Relaxed crystal structures

BaLaI5 (P21/m), relaxed in r2SCAN+rVV10:
{"group": "P2_1/m", "cell": {"a": 8.715, "b": 4.788, "c": 14.81, "beta": 88.77}, "sites": [["Ba", "2e", 0.0552, 0.25, 0.155], ["La", "2e", 0.5757, 0.25, 0.6516], ["I", "2e", 0.1767, 0.25, 0.9307], ["I", "2e", 0.3127, 0.25, 0.4869], ["I", "2e", 0.6519, 0.25, 0.2883], ["I", "2e", 0.6375, 0.25, 0.8612], ["I", "2e", 0.9437, 0.25, 0.6632]]}

BaYI5 (P21/m), relaxed in r2SCAN+rVV10:
{"group": "P2_1/m", "cell": {"a": 8.664, "b": 4.634, "c": 14.618, "beta": 89.15}, "sites": [["Ba", "2e", 0.0529, 0.25, 0.1584], ["Y", "2e", 0.5792, 0.25, 0.6479], ["I", "2e", 0.1843, 0.25, 0.9327], ["I", "2e", 0.3194, 0.25, 0.4876], ["I", "2e", 0.6415, 0.25, 0.2939], ["I", "2e", 0.6359, 0.25, 0.8524], ["I", "2e", 0.938, 0.25, 0.6563]]}

YMgI5 (I4/m), relaxed in r2SCAN+rVV10:
{"group": "I4/m", "cell": {"a": 13.633, "c": 12.047}, "sites": [["Mg", "8h", 0.2267, 0.8992, 0], ["Y", "4e", 0, 0, 0.2559], ["Y", "4c", 0, 0.5, 0], ["I", "2a", 0, 0, 0], ["I", "16i", 0.1936, 0.8962, 0.2315], ["I", "8h", 0.3003, 0.0972, 0], ["I", "8h", 0.4044, 0.8006, 0], ["I", "4d", 0, 0.5, 0.25], ["I", "2b", 0, 0, 0.5]]}

LaMgI5 (Cmcm), relaxed in r2SCAN+rVV10:
{"group": "Cmcm", "cell": {"a": 4.311, "b": 14.249, "c": 17.296}, "sites": [["Mg", "4a", 0, 0, 0], ["La", "4c", 0, 0.5177, 0.25], ["I", "4c", 0, 0.179, 0.25], ["I", "8f", 0, 0.8967, 0.1434], ["I", "8f", 0, 0.6164, 0.064]]}

AcMgI5 (P2/m), relaxed in r2SCAN+rVV10:
{"group": "P2/m", "cell": {"a": 15.769, "b": 4.457, "c": 17.135, "beta": 100.17}, "sites": [["Mg", "2n", 0.1714, 0.5, 0.0626], ["Mg", "2m", 0.9578, 0, 0.1587], ["Ac", "2m", 0.4806, 0, 0.2766], ["Ac", "2n", 0.8063, 0.5, 0.3898], ["I", "1a", 0, 0, 0], ["I", "2n", 0.0881, 0.5, 0.1947], ["I", "2n", 0.8344, 0.5, 0.1053], ["I", "2m", 0.277, 0, 0.0945], ["I", "2m", 0.9435, 0, 0.3166], ["I", "2n", 0.5011, 0.5, 0.1393], ["I", "2n", 0.3381, 0.5, 0.314], ["I", "2n", 0.5852, 0.5, 0.4089], ["I", "2m", 0.6975, 0, 0.2594], ["I", "2m", 0.7854, 0, 0.523], ["I", "1f", 0, 0.5, 0.5]]}

YMgI5 (P2/m), relaxed in r2SCAN+rVV10:
{"group": "P2/m", "cell": {"a": 15.191, "b": 4.142, "c": 17.725, "beta": 97.16}, "sites": [["Mg", "2n", 0.168, 0.5, 0.0458], ["Mg", "2m", 0.9595, 0, 0.166], ["Y", "2m", 0.4944, 0, 0.2967], ["Y", "2n", 0.8185, 0.5, 0.3958], ["I", "1a", 0, 0, 0], ["I", "2n", 0.0962, 0.5, 0.1882], ["I", "2n", 0.8306, 0.5, 0.118], ["I", "2m", 0.2849, 0, 0.0763], ["I", "2m", 0.9521, 0, 0.3234], ["I", "2n", 0.5191, 0.5, 0.172], ["I", "2n", 0.3457, 0.5, 0.3151], ["I", "2n", 0.5808, 0.5, 0.4147], ["I", "2m", 0.7114, 0, 0.2839], ["I", "2m", 0.7834, 0, 0.5126], ["I", "1f", 0, 0.5, 0.5]]}

CaAcI5 (P2/m), relaxed in r2SCAN+rVV10:
{"group": "P2/m", "cell": {"a": 14.19, "b": 4.547, "c": 19.224, "beta": 93.93}, "sites": [["Ca", "2n", 0.1588, 0.5, 0.0554], ["Ca", "2m", 0.8925, 0, 0.176], ["Ac", "2m", 0.4523, 0, 0.2754], ["Ac", "2n", 0.8058, 0.5, 0.3961], ["I", "1a", 0, 0, 0], ["I", "2n", 0.0451, 0.5, 0.1842], ["I", "2n", 0.775, 0.5, 0.0946], ["I", "2m", 0.2833, 0, 0.1093], ["I", "2m", 0.9614, 0, 0.3357], ["I", "2n", 0.5116, 0.5, 0.1631], ["I", "2n", 0.2902, 0.5, 0.3043], ["I", "2n", 0.5519, 0.5, 0.3915], ["I", "2m", 0.7079, 0, 0.2722], ["I", "2m", 0.7485, 0, 0.5069], ["I", "1f", 0, 0.5, 0.5]]}

CaLaI5 (P2/m), relaxed in r2SCAN+rVV10:
{"group": "P2/m", "cell": {"a": 12.805, "b": 4.397, "c": 20.508, "beta": 87.69}, "sites": [["Ca", "2n", 0.1863, 0.5, 0.0255], ["Ca", "2m", 0.925, 0, 0.185], ["La", "2m", 0.4372, 0, 0.3062], ["La", "2n", 0.8132, 0.5, 0.3971], ["I", "1a", 0, 0, 0], ["I", "2n", 0.0984, 0.5, 0.1697], ["I", "2n", 0.7848, 0.5, 0.1263], ["I", "2m", 0.34, 0, 0.0419], ["I", "2m", 0.9876, 0, 0.3351], ["I", "2n", 0.4834, 0.5, 0.1957], ["I", "2n", 0.2578, 0.5, 0.3345], ["I", "2n", 0.5354, 0.5, 0.4045], ["I", "2m", 0.712, 0, 0.2896], ["I", "2m", 0.7353, 0, 0.4982], ["I", "1f", 0, 0.5, 0.5]]}

SrAcI5 (P2/m), relaxed in r2SCAN+rVV10:
{"group": "P2/m", "cell": {"a": 14.357, "b": 4.636, "c": 19.691, "beta": 94.58}, "sites": [["Sr", "2n", 0.1647, 0.5, 0.0601], ["Sr", "2m", 0.8851, 0, 0.1782], ["Ac", "2m", 0.4545, 0, 0.2829], ["Ac", "2n", 0.8062, 0.5, 0.3996], ["I", "1a", 0, 0, 0], ["I", "2n", 0.0442, 0.5, 0.1894], ["I", "2n", 0.7643, 0.5, 0.0919], ["I", "2m", 0.2924, 0, 0.1234], ["I", "2m", 0.958, 0, 0.3409], ["I", "2n", 0.5145, 0.5, 0.1755], ["I", "2n", 0.2956, 0.5, 0.3099], ["I", "2n", 0.5553, 0.5, 0.3955], ["I", "2m", 0.7052, 0, 0.2798], ["I", "2m", 0.7528, 0, 0.5064], ["I", "1f", 0, 0.5, 0.5]]}

RaAcI5 (P21/m), relaxed in r2SCAN+rVV10:
{"group": "P2_1/m", "cell": {"a": 8.826, "b": 4.983, "c": 15.021, "beta": 88.06}, "sites": [["Ra", "2e", 0.0537, 0.25, 0.1559], ["Ac", "2e", 0.5717, 0.25, 0.6524], ["I", "2e", 0.1765, 0.25, 0.9294], ["I", "2e", 0.3113, 0.25, 0.4859], ["I", "2e", 0.6571, 0.25, 0.2872], ["I", "2e", 0.6372, 0.25, 0.8639], ["I", "2e", 0.9445, 0.25, 0.6615]]}
